Relaxed structures: Fm-3m SrS(100) on Fm-3m CsF(100)

1 cell of SrS(100) on 1 of CsF(100), with [01-1] along [011]; the film is strained by −1.2% and −1.2% in the plane and +0.6% along its normal. The learned potential PET-MAD placed the film on the substrate, for up to three pairs of terminations. DFT then relaxed up to 6 Å on each side of the interface, with the rest of the substrate held and the rest of the film rigid, and the same atoms of each slab alone.

The interface (7 Cs, 7 F, 6 S and 6 Sr atoms), relaxed in r2SCAN+rVV10:
26
Lattice="4.2077 0 0 0 4.2077 0 0 0 50.4" pbc="T T F"
Cs 4.205 0.002 7.074
F 2.099 2.104 7.185
F 4.207 0.008 10.018
Cs 2.111 2.112 10.088
Cs 0 0 13.076
F 2.104 2.104 13.076
F 0 0 16.052
Cs 2.104 2.104 16.052
Cs 0 0 19.027
F 2.104 2.104 19.027
F 0.034 4.199 21.946
Cs 2.139 2.094 22.053
Cs 0.07 4.178 24.966
F 2.177 2.074 25.475
Sr 2.183 2.071 28.094
S 0.079 4.175 28.182
S 2.186 2.07 31.145
Sr 0.082 4.174 31.165
Sr 2.187 2.07 34.176
S 0.083 4.173 34.176
S 2.187 2.07 37.208
Sr 0.083 4.173 37.208
Sr 2.191 2.073 40.24
S 0.087 4.178 40.224
S 2.192 2.074 43.238
Sr 0.088 4.176 43.195

The strained slab of Fm-3m SrS(100) alone (6 S and 6 Sr atoms), relaxed in r2SCAN+rVV10:
12
Lattice="4.2077 0 0 0 4.2077 0 0 0 28.8" pbc="T T F"
Sr 2.207 2.068 6.895
S 0.102 4.173 6.851
S 2.203 2.069 9.87
Sr 0.099 4.171 9.854
Sr 2.203 2.068 12.886
S 0.1 4.172 12.886
S 2.203 2.068 15.918
Sr 0.1 4.172 15.918
S 0.103 4.176 18.934
Sr 2.207 2.071 18.951
S 2.208 2.072 21.949
Sr 0.104 4.175 21.905
